Relaxed surfaces of Mg2SnGeP4 (I-4)

Miller indices refer to the conventional cell with roughly a = 5.9 Å, c = 11.1 Å. A slab's termination, or an adsorbate's site, needn't be the most stable one. Unless it was free, the lattice is the bulk crystal's, which may come from another functional.

A (001) slab (6 Ge, 12 Mg, 24 P and 6 Sn atoms), relaxed in r2SCAN with the first 24 atoms held:
48
Lattice="5.8245 0 0 0 11.6491 0 0 0 30.9592" pbc="T T F"
P 4.457 1.555 12.706
P 1.367 4.269 12.706
P 4.457 7.38 12.706
P 1.367 10.094 12.706
Mg 2.912 0 14.027
Ge 0 2.912 14.027
Mg 2.912 5.825 14.027
Ge 0 8.737 14.027
P 1.357 1.545 15.348
P 4.468 4.28 15.348
P 1.357 7.369 15.348
P 4.468 10.104 15.348
Sn 0 0 16.801
Mg 2.912 2.912 16.801
Sn 0 5.825 16.801
Mg 2.912 8.737 16.801
P 4.28 1.357 18.253
P 1.545 4.468 18.253
P 4.28 7.181 18.253
P 1.545 10.292 18.253
Ge 2.912 0 19.574
Mg 0 2.912 19.574
Ge 2.912 5.825 19.574
Mg 0 8.737 19.574
P 0.881 5.215 7.024
P 4.918 6.525 7.057
Ge 2.892 5.856 8.387
Mg 0.221 3.353 8.563
Mg 5.579 8.435 8.565
Ge 2.176 11.009 8.743
P 1.55 1.399 9.648
P 4.214 10.311 9.733
P 4.142 4.416 9.808
P 1.619 7.265 9.816
Mg 5.789 0.015 11.21
Mg 5.811 5.822 11.195
Sn 2.885 2.867 11.269
Sn 2.936 8.747 11.286
P 1.595 1.33 20.897
P 4.179 4.438 20.888
P 4.229 10.24 20.933
P 1.602 7.189 21.023
Mg 5.545 0.342 22.223
Mg 0.249 5.383 22.183
Sn 2.168 9.36 22.17
Sn 2.894 2.886 22.458
P 4.985 2.157 23.852
P 0.81 3.617 23.855

A (103) slab (8 Ge, 16 Mg, 32 P and 8 Sn atoms), relaxed in r2SCAN with the first 24 atoms held:
64
Lattice="5.8245 0 0 0 20.6973 0 0 0 26.8067" pbc="T T F"
P 4.28 4.896 11.179
P 1.367 15.245 11.179
Mg 0 6.918 11.46
Mg 2.912 17.266 11.46
P 4.269 8.93 11.747
P 1.357 19.278 11.747
Mg 2.912 0.514 12.241
Mg 0 10.863 12.241
P 1.545 2.605 12.633
P 4.457 12.954 12.633
Ge 2.912 4.459 13.021
Ge 0 14.808 13.021
P 1.555 6.321 13.403
P 4.468 16.67 13.403
Sn 2.912 8.404 13.801
Sn 0 18.753 13.801
P 1.367 10.328 14.3
P 4.28 20.676 14.3
Mg 0 2 14.582
Mg 2.912 12.349 14.582
P 4.269 4.012 14.869
P 1.357 14.361 14.869
Mg 0 5.945 15.362
Mg 2.912 16.294 15.362
P 5.28 4.992 7.498
P 4.226 9.5 7.89
P 1.137 20.129 7.937
Sn 5.643 7.426 8.139
Sn 2.182 17.831 8.237
P 4.139 13.744 8.403
P 1.052 3.815 8.53
Mg 2.412 1.445 8.581
Mg 5.486 11.643 8.624
Mg 3.09 5.25 9.017
Mg 5.58 15.58 9.254
P 4.406 17.869 9.407
P 1.776 7.363 9.604
Ge 2.948 9.359 9.864
Ge 5.737 19.769 9.863
P 4.38 0.987 10.217
P 1.585 11.216 10.229
Sn 3.002 13.341 10.561
Sn 5.814 3.021 10.712
P 1.525 18.369 15.692
P 4.464 8.068 15.814
Ge 2.854 20.187 16.109
Ge 0.071 9.929 16.271
P 1.472 1.338 16.631
P 4.476 11.814 16.574
Sn 2.92 3.498 16.944
Sn 0.076 13.837 16.959
P 4.634 15.959 17.256
P 1.353 5.421 17.454
Mg 2.547 7.732 17.491
Mg 0.202 18.013 17.772
P 3.898 19.397 18.117
Mg 2.59 11.634 18.222
Mg 5.323 0.932 18.303
P 1.11 9.603 18.278
Ge 2.823 15.917 18.555
P 4.369 3.125 18.978
P 1.636 13.967 18.988
P 2.418 18.124 19.225
Ge 0.597 4.093 19.299
